Relaxed structures: F-43m BP(110) on F-43m CdSe(110)

2 cells of BP(110) on 1 of CdSe(110), with [001] along [1-10]; the film is strained by −4.5% and −4.5% in the plane and +1.7% along its normal. The learned potential PET-MAD placed the film on the substrate, for up to three pairs of terminations. DFT then relaxed up to 6 Å on each side of the interface, with the rest of the substrate held and the rest of the film rigid, and the same atoms of each slab alone.

The strained slab of F-43m BP(110) alone (28 B and 28 P atoms), relaxed in r2SCAN+rVV10:
56
Lattice="4.3211 0 0 0 6.1109 0 0 0 35.84" pbc="T T F"
P 1.122 0.364 7.104
P 1.121 3.42 7.103
B 2.075 1.892 7.641
B 2.075 4.947 7.641
B 0.21 0.365 8.937
B 0.21 3.42 8.936
P 3.419 1.892 8.968
P 3.42 4.948 8.968
P 1.26 0.365 10.58
B 2.374 1.893 10.614
P 1.26 3.421 10.579
B 2.374 4.948 10.614
B 0.217 0.365 12.219
P 3.427 1.893 12.228
B 0.217 3.421 12.219
P 3.427 4.948 12.228
P 1.265 0.365 13.849
B 2.378 1.893 13.849
P 1.265 3.42 13.849
B 2.378 4.948 13.849
B 0.218 0.365 15.477
P 3.425 1.892 15.477
B 0.218 3.42 15.477
P 3.425 4.948 15.477
P 1.265 0.365 17.105
B 2.378 1.893 17.105
P 1.265 3.42 17.105
B 2.378 4.948 17.105
B 0.218 0.365 18.733
P 3.425 1.892 18.732
B 0.218 3.42 18.733
P 3.425 4.948 18.732
P 1.265 0.365 20.36
B 2.378 1.893 20.361
P 1.265 3.42 20.36
B 2.378 4.948 20.361
B 0.218 0.365 21.989
P 3.425 1.892 21.988
B 0.218 3.42 21.989
P 3.425 4.948 21.988
P 1.265 0.365 23.616
B 2.378 1.893 23.616
P 1.265 3.42 23.616
B 2.378 4.948 23.616
B 0.219 0.365 25.227
B 0.219 3.42 25.227
P 3.421 1.893 25.254
P 3.421 4.948 25.254
P 1.263 0.364 26.866
B 2.375 1.891 26.91
P 1.263 3.419 26.866
B 2.375 4.947 26.91
B 4.248 0.363 28.19
B 4.248 3.418 28.19
P 3.307 1.89 28.722
P 3.307 4.946 28.722
